Relaxed point defects in Pb4SeCl6 (Cm)

Each is one defect in a periodic cell, named by the atoms that it adds and removes. Nearby atoms may have rearranged, and its site needn't be the most stable one. Unless it was free, the lattice is the bulk crystal's, which may come from another functional.

One interstitial Pb atom (Cl30Pb21Se5, charge +2), loosely relaxed in r2SCAN+rVV10:
56
Lattice="-8.5832 -6.4408 0.017 3.8205 -6.4408 7.9579 -4.7626 8.5877 7.9749" pbc="T T T"
Pb -0.188 -0.125 0.262
Cl -2.603 -2.189 0.858
Cl -8.16 -4.304 2.799
Cl 0.383 -2.189 2.804
Cl -4.313 0.017 3.342
Cl -4.39 -4.289 3.423
Pb -2.427 -2.129 3.82
Pb -2.398 2.151 3.765
Pb -6.75 -6.455 4.205
Pb -6.689 -2.157 4.22
Pb -2.619 -6.263 4.374
Cl -9.508 -2.124 5.354
Cl -0.925 0.014 5.374
Cl -0.905 -4.253 5.477
Cl -6.863 -8.584 6.128
Cl -6.855 -4.295 6.117
Cl -6.849 0.022 6.059
Se -3.674 2.267 6.447
Se -3.655 -2.235 6.506
Se -3.905 6.394 6.526
Se -3.797 -10.779 6.843
Se -3.762 -6.372 6.853
Pb -9.742 -0.03 7.591
Pb -9.501 -4.271 7.747
Pb -4.558 0.02 7.705
Pb -0.818 -2.135 7.859
Pb -9.528 4.292 7.944
Pb -0.85 -6.454 7.989
Pb -4.942 4.261 8.178
Pb -4.99 -8.552 8.267
Pb -4.952 -4.168 8.257
Cl -7.33 -6.421 8.843
Cl 1.235 -4.261 8.797
Cl -7.408 -2.128 8.76
Cl -7.4 2.125 8.789
Cl -2.167 -4.227 9.227
Cl -10.764 -2.153 9.206
Cl -2.118 0.051 9.192
Cl -10.757 2.03 9.245
Cl -2.183 -8.595 9.266
Pb -6.385 0.005 10.152
Cl -4.368 -6.411 10.773
Cl -4.35 -2.112 10.83
Cl -4.355 2.111 10.84
Cl -0.505 -2.131 11.306
Cl -9.182 -4.301 11.427
Cl -9.151 -0.004 11.571
Pb -7.233 -6.443 11.759
Pb -2.825 -4.287 12.128
Pb -2.924 4.277 12.16
Pb -7.403 -2.303 12.332
Pb -2.736 -0.002 12.331
Cl -5.711 -4.343 13.425
Cl -5.725 -0.021 13.557
Cl -3.1 -2.207 14.094
Cl -3.094 2.172 14.122

One interstitial Pb atom (Cl30Pb21Se5, charge +3, atomic moments summing to 0.7 μB), relaxed in r2SCAN+rVV10:
56
Lattice="-8.5832 -6.4408 0.017 3.8205 -6.4408 7.9579 -4.7626 8.5877 7.9749" pbc="T T T"
Pb -0.178 -0.007 0.272
Cl -2.649 -2.12 0.923
Cl -8.142 -4.289 2.865
Cl 0.402 -2.141 2.861
Cl -4.481 -4.277 3.365
Cl -4.3 -0.004 3.714
Pb -2.365 -2.237 3.794
Pb -2.377 2.298 3.805
Pb -2.517 -6.256 4.126
Pb -6.628 -6.365 4.312
Pb -6.758 -2.175 4.284
Cl -9.458 -2.057 5.392
Cl -1.127 0.027 5.439
Cl -0.811 -4.298 5.484
Cl -6.931 -8.53 6.158
Cl -6.974 -4.332 6.191
Cl -6.733 -0.015 6.45
Se -3.575 -2.708 6.529
Se -3.637 2.7 6.469
Se -3.872 -6.453 6.641
Pb -3.881 -0.014 6.579
Se -3.886 6.447 6.605
Pb -1.008 -6.482 7.739
Pb -9.84 -0.031 7.712
Pb -9.501 -4.285 8.027
Pb -9.58 4.352 7.993
Pb -0.812 -2.248 8.093
Pb -4.965 -8.594 8.223
Pb -5.04 4.454 8.329
Pb -4.991 -4.434 8.364
Cl 1.201 -4.297 8.834
Cl -7.434 -6.428 8.908
Cl -7.369 -2.443 8.939
Cl -7.377 2.394 8.906
Cl -2.465 -0.014 9.079
Cl -2.221 -8.468 9.316
Cl -10.801 -2.119 9.339
Pb -6.163 -0.002 9.345
Cl -10.765 2.08 9.29
Cl -2.175 -4.422 9.353
Cl -4.452 2.132 10.833
Cl -4.418 -6.373 10.904
Cl -4.433 -2.204 10.862
Cl -8.582 -0.019 11.084
Cl -0.585 -2.071 11.234
Cl -9.255 -4.366 11.386
Pb -7.291 -6.422 11.858
Pb -7.281 -2.347 12.211
Pb -2.883 0.012 12.222
Pb -2.953 -4.23 12.285
Pb -2.93 4.244 12.29
Cl -5.749 0.003 13.424
Cl -5.655 -4.357 13.572
Cl -3.072 2.09 14.126
Cl -3.127 -2.061 14.151
Se -8.586 -2.15 14.708

One interstitial Pb atom (Cl30Pb21Se5, charge +1, atomic moments summing to 0.6 μB), loosely relaxed in r2SCAN+rVV10:
56
Lattice="-8.5832 -6.4408 0.017 3.8205 -6.4408 7.9579 -4.7626 8.5877 7.9749" pbc="T T T"
Pb -0.194 -0.061 0.258
Cl -2.651 -2.156 0.879
Cl -8.165 -4.315 2.808
Cl 0.367 -2.174 2.843
Cl -4.432 -4.333 3.376
Cl -4.341 -0.05 3.605
Pb -2.42 2.129 3.81
Pb -2.463 -2.214 3.898
Pb -2.626 -6.429 4.191
Pb -6.736 -2.162 4.209
Pb -6.747 -6.478 4.263
Cl -9.492 -2.1 5.31
Cl -0.871 -4.397 5.439
Cl -0.993 0.039 5.409
Cl -6.874 -4.276 6.134
Cl -6.962 -0.003 6.107
Cl -6.972 -8.582 6.187
Se -3.672 2.515 6.423
Se -3.909 6.46 6.506
Se -3.533 -2.488 6.576
Se -3.823 -6.454 6.747
Se -3.804 -10.757 6.801
Pb -4.445 0.012 7.374
Pb -9.738 0.018 7.641
Pb -0.905 -6.49 7.802
Pb -9.509 -4.215 7.755
Pb -0.862 -2.206 7.988
Pb -9.511 4.329 7.983
Pb -4.984 -8.59 8.247
Pb -4.95 4.364 8.193
Pb -4.942 -4.308 8.274
Cl 1.215 -4.369 8.795
Cl -7.425 -2.205 8.831
Cl -7.415 2.191 8.84
Cl -7.346 -6.363 8.868
Cl -2.17 0.082 9.142
Cl -10.777 -2.104 9.228
Cl -2.207 -8.538 9.278
Cl -2.145 -4.366 9.321
Cl -10.782 2.046 9.26
Pb -6.088 -0.024 9.961
Cl -4.379 -6.381 10.794
Cl -4.313 2.133 10.841
Cl -4.286 -2.152 10.852
Cl -0.491 -2.076 11.232
Cl -9.168 -4.271 11.414
Cl -9.3 -0.001 11.589
Pb -7.172 -6.372 11.748
Pb -2.832 -4.269 12.229
Pb -7.377 -2.129 12.239
Pb -2.929 4.305 12.198
Pb -2.533 0.021 12.293
Cl -5.711 -4.275 13.437
Cl -5.731 -0.012 13.604
Cl -3.102 -2.113 14.105
Cl -3.049 2.113 14.09

Cl in place of one Se atom (Cl31Pb20Se4, charge +1), relaxed in r2SCAN+rVV10:
55
Lattice="-8.5832 -6.4408 0.017 3.8205 -6.4408 7.9579 -4.7626 8.5877 7.9749" pbc="T T T"
Pb -0.065 -0.032 0.204
Cl -2.582 -2.093 0.908
Cl -8.172 -4.267 2.817
Cl 0.399 -2.132 2.838
Cl -4.346 0.016 3.337
Cl -4.357 -4.3 3.449
Pb -2.466 -2.191 3.969
Pb -2.453 2.172 4.028
Pb -6.689 -6.444 4.215
Pb -6.718 -2.129 4.171
Cl -0.969 -4.305 5.445
Cl -9.507 -2.128 5.417
Cl -0.937 -0.002 5.427
Cl -6.915 -8.58 6.135
Cl -6.898 -4.275 6.089
Cl -6.889 0.017 6.112
Cl -3.982 -6.46 6.582
Se -3.811 -2.126 6.598
Se -3.736 2.141 6.64
Se -3.769 6.422 6.583
Pb -9.618 -0.001 7.715
Pb -9.641 4.346 7.726
Pb -1.096 -2.174 7.758
Pb -9.449 -4.329 7.915
Pb -0.477 -6.427 8.141
Pb -4.978 -8.625 8.184
Pb -5.024 -4.209 8.202
Pb -4.925 0.041 8.16
Pb -4.87 4.269 8.158
Cl -7.375 -6.37 8.844
Cl 1.272 -4.306 8.868
Cl -7.319 -2.271 8.855
Cl -7.311 2.138 8.96
Cl -2.216 -8.531 9.143
Cl -2.23 -4.345 9.144
Cl -10.706 2.145 9.235
Cl -10.722 -2.132 9.263
Cl -2.192 -0.019 9.264
Cl -4.396 -6.428 10.784
Cl -4.39 -2.198 10.79
Cl -4.379 2.151 10.828
Cl -9.169 -4.301 11.42
Cl -0.556 -2.176 11.377
Cl -9.132 0.028 11.451
Pb -7.281 -6.44 11.826
Pb -7.191 2.152 11.767
Pb -7.281 -2.138 11.875
Pb -2.862 -4.297 12.137
Pb -2.936 -0.044 12.215
Pb -2.911 4.317 12.191
Cl -5.733 -4.285 13.376
Cl -5.717 -0.003 13.399
Cl -3.076 -2.194 14.101
Cl -3.047 2.146 14.091
Se -8.57 -2.135 14.58

Cl in place of one Pb atom (Cl31Pb19Se5, charge -1), relaxed in r2SCAN+rVV10:
55
Lattice="-8.5832 -6.4408 0.017 3.8205 -6.4408 7.9579 -4.7626 8.5877 7.9749" pbc="T T T"
Pb -0.182 -0.01 0.17
Cl -2.621 -2.21 0.818
Cl 0.278 -2.176 2.749
Cl -8.181 -4.393 2.826
Cl -4.262 0.1 3.313
Cl -4.451 -4.483 3.453
Pb -2.468 -2.238 3.871
Pb -2.268 2.178 3.938
Pb -2.425 -6.49 4.012
Pb -6.719 -6.449 4.175
Pb -6.325 -2.128 4.633
Cl -9.399 -1.797 5.196
Cl -0.971 -0.301 5.229
Cl -1.013 -4.253 5.386
Cl -6.788 -8.651 6.11
Cl -6.722 0.266 6.118
Cl -6.913 4.127 6.121
Cl -7.094 -4.385 6.15
Se -4.035 -2.168 6.467
Se -4.037 6.452 6.451
Se -3.743 -6.476 6.677
Se -3.947 2.042 6.678
Cl -1.803 2.195 7.059
Pb -0.607 -1.927 7.842
Pb -1.025 -6.479 7.884
Pb -9.146 -0.102 7.872
Pb -9.583 4.219 7.883
Pb -4.997 -4.341 8.105
Pb -4.962 4.403 8.237
Pb -4.866 -8.601 8.25
Pb -4.812 -0.198 8.444
Cl -7.279 -6.625 8.894
Cl -7.348 -1.958 8.872
Cl -2.175 -4.115 9.034
Cl 1.247 -4.125 8.99
Cl -7.387 2.026 8.951
Cl -10.85 -1.931 9.179
Cl -10.803 1.979 9.179
Cl -2.138 -8.617 9.344
Cl -2.18 -0.187 9.315
Cl -4.338 -6.219 10.673
Cl -4.482 -2.269 10.809
Cl -4.379 2.174 10.777
Cl -9.22 -4.164 11.438
Cl -0.431 -2.162 11.472
Cl -9.124 -0.004 11.469
Pb -7.11 -6.32 11.886
Pb -2.788 -4.222 11.869
Pb -2.883 4.241 11.949
Pb -7.27 -2.141 12.035
Pb -2.468 0.009 12.52
Cl -5.76 -4.294 13.468
Cl -5.702 -0.025 13.528
Cl -3.174 2.284 14.116
Se -8.49 -2.149 14.687

Cl in place of one Pb atom (Cl31Pb19Se5, charge -3), loosely relaxed in r2SCAN+rVV10:
55
Lattice="-8.5832 -6.4408 0.017 3.8205 -6.4408 7.9579 -4.7626 8.5877 7.9749" pbc="T T T"
Cl -2.601 -2.631 0.876
Cl -1.145 -0.013 2.129
Cl -8.169 -3.76 2.894
Cl 0.459 -2.697 2.914
Cl -4.398 0.055 3.29
Cl -4.421 -4.347 3.396
Pb -7.275 -6.421 3.616
Pb -2.221 -2.13 3.604
Pb -2.368 2.101 3.687
Pb -2.528 -6.392 3.937
Pb -6.229 -2.15 4.525
Cl -1.052 -0.019 5.455
Cl -0.877 -4.296 5.586
Cl -9.458 -2.166 5.587
Cl -6.808 -8.357 5.981
Cl -6.869 -4.489 5.987
Cl -6.964 0.136 6.103
Se -3.973 -2.122 6.42
Se -3.699 2.071 6.513
Se -3.64 -6.367 6.614
Se -3.728 6.434 6.631
Pb -9.527 -4.278 7.709
Pb -0.567 -2.01 7.743
Pb -1.025 -6.333 7.777
Pb -9.72 -0.07 7.83
Pb -9.259 4.171 7.824
Pb -4.771 -8.606 8.065
Pb -4.989 -4.207 8.099
Pb -4.899 0.017 8.078
Pb -4.763 4.234 8.064
Cl 1.186 -3.911 8.733
Cl -7.339 -2.276 8.722
Cl -7.412 -6.478 8.83
Cl -7.427 2.234 8.839
Cl -10.951 2.204 9.022
Cl -2.072 -8.64 9.093
Cl -2.181 -4.115 9.086
Cl -2.205 -0.029 9.153
Cl -10.668 -2.277 9.301
Cl -4.315 -6.366 10.729
Cl -4.395 -2.152 10.732
Cl -4.391 2.059 10.826
Cl -9.092 0.108 11.261
Cl -0.56 -2.148 11.353
Cl -9.14 -4.431 11.462
Pb -2.89 -4.334 11.981
Pb -7.296 -2.092 11.961
Pb -7.264 -6.58 12.108
Pb -2.927 0.064 12.138
Pb -2.478 4.112 12.733
Cl -5.737 -4.264 13.342
Cl -5.718 -0.062 13.352
Cl -3.035 -2.204 14.004
Cl -3.053 1.916 14.285
Se -8.72 -2.205 14.407

Cl in place of one Pb atom (Cl31Pb19Se5, charge -2, atomic moments summing to 0.6 μB), loosely relaxed in r2SCAN+rVV10:
55
Lattice="-8.5832 -6.4408 0.017 3.8205 -6.4408 7.9579 -4.7626 8.5877 7.9749" pbc="T T T"
Cl -2.646 -2.625 0.874
Cl -1.154 -0.005 2.12
Cl -8.209 -3.745 2.92
Cl 0.436 -2.68 2.919
Cl -4.411 0.055 3.3
Cl -4.464 -4.376 3.386
Pb -7.292 -6.399 3.588
Pb -2.252 -2.103 3.606
Pb -2.394 2.104 3.689
Pb -2.552 -6.365 3.988
Pb -6.223 -2.171 4.53
Cl -1.06 -0.005 5.454
Cl -0.849 -4.318 5.614
Cl -9.571 -2.084 5.624
Cl -6.806 -8.339 5.974
Cl -6.899 -4.477 6.01
Cl -6.948 0.148 6.1
Se -3.942 -2.136 6.435
Se -3.634 -6.399 6.639
Se -3.757 2.12 6.551
Se -3.616 6.214 6.596
Pb -9.608 -4.272 7.711
Pb -0.597 -2.056 7.721
Pb -0.963 -6.371 7.802
Pb -9.339 4.178 7.8
Pb -9.462 -0.083 7.962
Pb -4.777 -8.646 8.054
Pb -4.942 -4.225 8.065
Pb -4.881 -0.018 8.098
Pb -4.897 4.146 8.249
Cl 1.185 -3.913 8.732
Cl -7.359 -2.166 8.708
Cl -7.442 2.232 8.827
Cl -7.363 -6.504 8.855
Cl -11.038 2.138 8.944
Cl -2.101 -8.656 9.103
Cl -2.171 -4.137 9.097
Cl -2.186 -0.04 9.141
Cl -10.697 -2.252 9.302
Cl -4.325 -6.368 10.734
Cl -4.388 -2.149 10.717
Cl -4.397 2.079 10.81
Cl -9.114 0.122 11.248
Cl -9.081 -4.399 11.405
Cl -0.513 -2.105 11.4
Pb -7.123 -6.469 11.811
Pb -7.289 -2.065 11.936
Pb -2.894 -4.284 12.005
Pb -2.936 0.048 12.128
Pb -2.515 4.123 12.721
Cl -5.728 -4.243 13.294
Cl -5.707 -0.035 13.377
Cl -3.027 -2.186 14.027
Cl -2.956 1.871 14.286
Se -8.694 -2.215 14.401

Se in place of one Cl atom (Cl29Pb20Se6, charge -1), relaxed in r2SCAN+rVV10:
55
Lattice="-8.5832 -6.4408 0.017 3.8205 -6.4408 7.9579 -4.7626 8.5877 7.9749" pbc="T T T"
Pb -0.127 0.014 0.175
Cl -2.629 -2.068 0.86
Cl -8.17 -4.225 2.801
Cl 0.385 -2.211 2.786
Cl -4.407 -4.3 3.395
Cl -4.416 0.005 3.425
Pb -2.459 -2.1 3.948
Pb -2.459 2.112 3.95
Pb -2.571 -6.432 3.977
Pb -6.641 -2.148 4.17
Pb -6.853 -6.432 4.309
Cl -0.943 -4.284 5.415
Cl -9.529 -2.162 5.439
Se -0.95 0.013 5.398
Cl -6.845 -8.675 6.117
Cl -6.853 -4.222 6.14
Cl -6.916 -0.02 6.109
Se -3.744 -6.436 6.644
Se -3.79 -2.149 6.613
Se -3.825 2.145 6.589
Se -3.744 6.443 6.625
Pb -9.537 -4.398 7.669
Pb -0.959 -2.034 7.675
Pb -0.805 -6.377 7.875
Pb -9.455 -0.034 7.889
Pb -9.507 4.266 7.893
Pb -4.898 4.31 8.144
Pb -4.888 -8.58 8.156
Pb -4.872 -4.315 8.184
Pb -4.947 -0.01 8.159
Cl -7.4 -6.446 8.84
Cl 1.218 -4.389 8.837
Cl -7.406 2.116 8.844
Cl -7.365 -2.085 8.892
Cl -2.156 -8.556 9.207
Cl -2.164 -4.274 9.244
Cl -10.766 -2.177 9.221
Cl -2.206 0.018 9.218
Cl -10.761 2.107 9.259
Cl -4.367 -6.447 10.82
Cl -4.372 -2.151 10.806
Cl -4.414 2.154 10.794
Cl -9.137 -4.304 11.436
Cl -0.633 -2.067 11.431
Cl -9.116 -0.053 11.405
Pb -7.287 -6.458 11.938
Pb -7.239 -2.154 11.924
Pb -2.894 4.268 12.081
Pb -2.855 -4.291 12.177
Pb -2.896 -0.022 12.169
Cl -5.691 -4.305 13.417
Cl -5.713 0.011 13.379
Cl -3.115 -2.126 14.09
Cl -3.063 2.164 14.056
Se -8.466 -2.143 14.622

Se in place of one Pb atom (Cl30Pb19Se6, charge +2), relaxed in r2SCAN+rVV10:
55
Lattice="-8.5832 -6.4408 0.017 3.8205 -6.4408 7.9579 -4.7626 8.5877 7.9749" pbc="T T T"
Cl -2.625 -2.367 0.925
Cl 0.319 -2.298 2.846
Cl -8.306 -4.175 2.898
Cl -4.345 -0.025 3.344
Cl -4.467 -4.419 3.426
Pb -2.523 -2.207 3.939
Pb -2.56 2.187 3.86
Pb -6.912 -6.422 4.11
Pb -2.545 -6.469 4.156
Pb -6.611 -2.235 4.277
Cl -1.018 -0.021 5.343
Cl -0.887 -4.351 5.542
Cl -9.59 -2.024 5.567
Cl -6.837 -8.539 6.097
Cl -6.956 -4.371 6.14
Cl -6.857 0.034 6.116
Se -3.877 6.614 6.515
Se -3.82 -2.178 6.563
Se -3.811 2.191 6.615
Se -3.736 -6.494 6.761
Pb -0.872 -2.197 7.732
Pb -1.126 2.206 7.714
Pb -9.191 -0.006 7.861
Pb -1.04 -6.478 7.984
Pb -9.188 4.312 7.959
Pb -4.903 -4.282 8.125
Pb -4.813 -0.026 8.151
Pb -4.967 4.216 8.329
Pb -5.087 -8.562 8.37
Cl -7.281 -6.609 8.878
Cl 1.157 -4.086 8.895
Cl -7.367 -1.999 8.85
Cl -7.418 2.188 8.896
Cl -11.009 2.118 9.101
Cl -2.227 -8.726 9.217
Cl -10.776 -2.054 9.177
Cl -2.122 -0.014 9.215
Cl -2.192 -4.206 9.259
Cl -4.331 -6.521 10.773
Cl -4.375 -2.067 10.797
Cl -4.381 2.195 10.831
Cl -9.046 -4.269 11.303
Cl -9.141 0.001 11.42
Cl -0.573 -2.014 11.546
Pb -7.118 -6.392 11.702
Pb -7.163 -2.137 11.728
Pb -2.861 0.025 12.141
Pb -2.927 -4.272 12.186
Pb -2.891 4.331 12.174
Cl -5.671 -4.27 13.317
Cl -5.722 -0.026 13.501
Cl -3.027 -2.127 14.092
Cl -2.984 2.131 14.281
Se -8.653 -2.335 14.514
Se -9.321 -4.302 15.522

Se in place of one Pb atom (Cl30Pb19Se6, charge +1, atomic moments summing to 0.7 μB), loosely relaxed in r2SCAN+rVV10:
55
Lattice="-8.5832 -6.4408 0.017 3.8205 -6.4408 7.9579 -4.7626 8.5877 7.9749" pbc="T T T"
Cl -2.632 -2.336 0.899
Cl 0.366 -2.188 2.806
Cl -8.258 -4.227 2.882
Cl -4.39 0.015 3.341
Cl -4.379 -4.306 3.558
Pb -2.464 -2.155 3.912
Pb -2.532 2.218 3.853
Pb -6.851 -6.429 4.099
Pb -2.548 -6.495 4.167
Pb -6.562 -2.235 4.272
Cl -0.977 -4.201 5.428
Cl -0.99 0.011 5.391
Cl -9.638 -2.051 5.514
Cl -6.819 -8.56 6.113
Cl -6.941 -4.323 6.145
Cl -6.879 -0.01 6.105
Se -3.818 -2.138 6.543
Se -3.855 2.197 6.587
Se -3.755 6.642 6.661
Se -3.676 -6.511 6.802
Pb -0.885 -2.158 7.726
Pb -1.141 2.214 7.681
Pb -9.302 0.057 7.93
Pb -9.218 4.233 7.908
Pb -0.922 -6.477 8.097
Pb -4.879 -4.27 8.118
Pb -4.862 -0.018 8.128
Pb -5.033 -8.597 8.33
Pb -4.975 4.264 8.281
Cl -7.279 2.248 8.797
Cl -7.276 -6.593 8.898
Cl 1.179 -4.163 8.857
Cl -7.38 -2.043 8.865
Cl -2.201 -8.757 9.223
Cl -10.77 -2.075 9.202
Cl -2.147 -0.01 9.169
Cl -2.172 -4.178 9.257
Cl -10.562 2.146 9.361
Cl -4.438 2.225 10.704
Cl -4.332 -6.5 10.777
Cl -4.421 -2.162 10.755
Cl -9.208 -4.348 11.4
Cl -0.529 -2.017 11.491
Cl -9.08 -0.096 11.505
Pb -7.172 -6.392 11.747
Pb -7.198 -2.229 11.727
Pb -2.994 0.097 12.102
Pb -2.921 -4.287 12.197
Pb -2.964 4.266 12.22
Cl -5.615 -4.276 13.401
Cl -5.846 -0.191 13.362
Cl -2.987 -2.057 14.04
Cl -3.424 2.085 14.022
Se -8.642 -2.368 14.597
Se -9.368 -4.309 15.627

Pb in place of one Cl atom (Cl29Pb21Se5, charge +1), relaxed in r2SCAN+rVV10:
55
Lattice="-8.5832 -6.4408 0.017 3.8205 -6.4408 7.9579 -4.7626 8.5877 7.9749" pbc="T T T"
Pb -0.15 -0.005 0.19
Cl -2.525 -2.218 0.628
Cl -8.104 -4.367 2.839
Cl 0.268 -2.027 2.816
Cl -4.521 0.139 3.168
Cl -4.391 -4.47 3.3
Pb -2.65 -2.028 3.473
Pb -2.341 1.879 3.844
Pb -6.352 -6.406 4.114
Pb -6.709 -2.118 4.347
Cl -1.041 -4.191 5.326
Cl -9.46 -2.079 5.453
Cl -7.149 -4.466 6.117
Pb -1.756 -0.429 6.102
Cl -6.855 0.18 6.056
Cl -6.869 4.071 6.094
Cl -7.025 -8.421 6.184
Se -4.07 -2.077 6.259
Se -3.811 -6.431 6.524
Se -3.889 6.414 6.552
Se -3.402 1.926 6.652
Pb -1.027 -6.388 7.674
Pb -9.41 -0.019 7.722
Pb -9.566 4.264 7.784
Pb -4.922 -4.265 8.005
Pb -4.808 -8.582 8.132
Pb -4.882 4.25 8.079
Pb -4.951 -0.023 8.182
Pb -9.373 -4.219 8.412
Pb -0.359 -2.041 8.524
Cl 1.318 -4.424 8.837
Cl -7.392 -2.037 8.794
Cl -7.304 2.013 8.882
Cl -7.249 -6.26 9.018
Cl -2.246 -4.137 8.986
Cl -10.751 2.048 9.146
Cl -2.108 -8.593 9.197
Cl -10.804 -1.962 9.282
Cl -2.215 -0.06 9.507
Cl -4.351 -6.456 10.728
Cl -4.459 -2.123 10.794
Cl -4.328 2.183 10.796
Cl -9.139 -4.23 11.407
Cl -9.123 0.038 11.442
Cl -0.523 -2.222 11.506
Pb -7.118 2.151 11.8
Pb -2.919 -4.274 11.904
Pb -7.282 -2.106 11.948
Pb -7.172 -6.478 12.031
Pb -3.122 4.412 12.217
Pb -2.781 -0.029 12.381
Cl -5.764 -4.298 13.364
Cl -5.666 -0.008 13.464
Cl -3.103 2.265 14.069
Se -8.502 -2.145 14.598

Pb in place of one Cl atom (Cl29Pb21Se5, charge +3), relaxed in r2SCAN+rVV10:
55
Lattice="-8.5832 -6.4408 0.017 3.8205 -6.4408 7.9579 -4.7626 8.5877 7.9749" pbc="T T T"
Pb -0.127 -0.013 0.193
Cl -2.514 -2.306 0.786
Cl 0.385 -2.062 2.884
Cl -8.2 -4.459 2.962
Cl -4.384 -4.409 3.295
Cl -3.812 0.019 3.364
Pb -2.418 -2.447 3.523
Pb -2.361 2.485 3.678
Pb -6.284 -6.491 4.261
Pb -6.717 -2.219 4.365
Cl -0.928 -4.338 5.422
Cl -9.532 -2.152 5.515
Cl -7.06 0.018 6.091
Pb -2.389 -0.043 6.093
Cl -6.971 -8.487 6.169
Cl -6.983 -4.439 6.192
Se -4.099 2.096 6.318
Se -4.159 -2.111 6.366
Se -3.78 -6.41 6.517
Se -3.803 6.438 6.573
Pb -1.011 -6.472 7.599
Pb -9.676 -0.012 7.782
Pb -9.563 4.26 7.873
Pb -4.938 4.316 8.128
Pb -4.757 -8.541 8.171
Pb -4.8 -4.313 8.204
Pb -0.485 -2.227 8.25
Pb -5.281 0.071 8.223
Pb -9.055 -4.128 8.38
Cl 1.344 -4.193 8.8
Cl -7.356 2.126 8.842
Cl -7.301 -2.096 8.91
Cl -2.297 0.039 8.924
Cl -7.301 -6.432 8.95
Cl -2.1 -4.368 9.184
Cl -10.776 2.108 9.241
Cl -2.083 -8.53 9.283
Cl -10.823 -2.124 9.257
Cl -4.346 -2.118 10.747
Cl -4.366 2.141 10.732
Cl -4.339 -6.431 10.793
Cl -0.574 -2.008 11.183
Cl -9.095 -4.304 11.284
Cl -9.113 -0.017 11.405
Pb -7.138 2.073 11.796
Pb -7.093 -6.354 11.996
Pb -7.209 -2.125 12.031
Pb -2.907 -0.002 12.125
Pb -2.818 -4.285 12.215
Pb -2.969 4.328 12.238
Cl -5.704 -4.246 13.423
Cl -5.675 0.009 13.375
Cl -3.087 -2.123 14.021
Cl -3.046 2.124 14.057
Se -8.505 -2.139 14.62

Pb in place of one Cl atom (Cl29Pb21Se5, charge -1), relaxed in r2SCAN+rVV10:
55
Lattice="-8.5832 -6.4408 0.017 3.8205 -6.4408 7.9579 -4.7626 8.5877 7.9749" pbc="T T T"
Pb -0.118 -0.052 0.205
Cl -2.591 -2.087 0.765
Cl -8.069 -4.276 2.822
Cl 0.377 -2.126 2.865
Cl -4.451 0.043 3.219
Cl -4.449 -4.459 3.392
Pb -2.323 -2.243 3.84
Pb -2.057 2.48 3.777
Pb -6.143 -6.441 4.405
Pb -6.303 -2.075 4.439
Cl -0.958 -4.321 5.453
Pb -1.413 0.08 5.534
Cl -9.436 -2.036 5.632
Cl -7.046 -4.351 6.105
Cl -6.926 0.178 6.066
Cl -6.971 -8.623 6.186
Se -4.065 -2.093 6.419
Se -3.994 -6.442 6.483
Se -3.75 2.077 6.581
Se -3.917 6.376 6.556
Pb -9.681 4.248 7.722
Pb -9.6 -4.355 7.877
Pb -0.725 -1.886 7.9
Pb -9.423 -0.041 7.858
Pb -0.594 -6.444 8.098
Pb -4.976 -4.258 8.099
Pb -4.934 4.194 8.12
Pb -4.865 -8.579 8.208
Pb -5.013 0.031 8.176
Cl 1.277 -4.451 8.846
Cl -7.403 -6.464 8.927
Cl -7.412 -2.015 8.851
Cl -7.371 2.048 8.941
Cl -2.274 -4.244 9.008
Cl -2.168 -8.621 9.167
Cl -10.777 2.089 9.2
Cl -10.85 -2.016 9.272
Cl -2.308 -0.011 9.305
Cl -4.393 -6.418 10.758
Cl -4.438 -2.189 10.791
Cl -4.366 2.181 10.809
Cl -9.138 -4.337 11.414
Cl -0.758 -2.06 11.401
Cl -9.107 -0.006 11.405
Pb -2.763 -4.312 11.889
Pb -7.269 -2.194 11.889
Pb -7.242 -6.486 12.002
Pb -7.097 2.145 11.953
Pb -2.972 4.303 12.141
Pb -2.748 -0.127 12.324
Cl -5.832 -4.324 13.387
Cl -5.734 -0.043 13.408
Cl -3.146 -2.315 14.065
Cl -3.095 2.177 14.078
Se -8.582 -2.151 14.578

Pb in place of one Cl atom (Cl29Pb21Se5, charge -3), loosely relaxed in r2SCAN+rVV10:
55
Lattice="-8.5832 -6.4408 0.017 3.8205 -6.4408 7.9579 -4.7626 8.5877 7.9749" pbc="T T T"
Pb -0.162 -0.032 0.259
Cl -2.657 -1.975 0.825
Cl -8.166 -3.94 2.712
Cl 0.317 -2.462 2.702
Cl -4.59 -4.255 3.225
Cl -4.47 0.039 3.443
Pb -2.364 -2.104 3.891
Pb -2.312 2.197 3.878
Pb -2.635 -6.417 4.019
Pb -6.525 -2.067 4.109
Pb -6.32 -6.485 4.492
Pb -0.683 0.027 5.085
Cl -0.973 -4.371 5.416
Cl -9.528 -2.087 5.529
Cl -6.788 -8.835 6.093
Cl -6.77 -4.106 6.129
Cl -6.935 -0.021 6.143
Se -3.959 2.154 6.475
Se -3.862 -6.364 6.641
Se -3.839 -2.137 6.61
Se -3.801 6.416 6.647
Pb -9.482 -4.498 7.483
Pb -1.033 -1.873 7.498
Pb -0.755 -6.273 7.811
Pb -9.544 -0.114 7.835
Pb -9.572 4.222 8.113
Pb -4.955 4.254 8.124
Pb -4.914 -8.571 8.206
Pb -4.962 0.014 8.16
Pb -4.881 -4.204 8.27
Cl 1.278 -4.497 8.829
Cl -7.37 -6.438 8.874
Cl -7.475 2.092 8.879
Cl -7.311 -2.05 8.975
Cl -2.16 -8.411 9.13
Cl -2.248 0.109 9.217
Cl -2.234 4.196 9.153
Cl -2.178 -4.305 9.295
Cl -10.835 1.969 9.371
Cl -4.368 -2.163 10.845
Cl -4.523 2.141 10.777
Cl -4.387 -6.419 10.879
Cl -9.076 -0.235 11.443
Cl -9.103 -4.32 11.475
Cl -0.823 -1.929 11.494
Pb -7.271 -6.497 11.951
Pb -7.19 -2.238 12.02
Pb -2.876 4.2 11.977
Pb -2.929 -0.071 12.142
Pb -2.58 -4.308 12.271
Cl -5.809 0.102 13.365
Cl -5.74 -4.405 13.523
Cl -3.01 2.149 14.042
Cl -3.262 -2.103 14.123
Se -8.431 -2.17 14.745
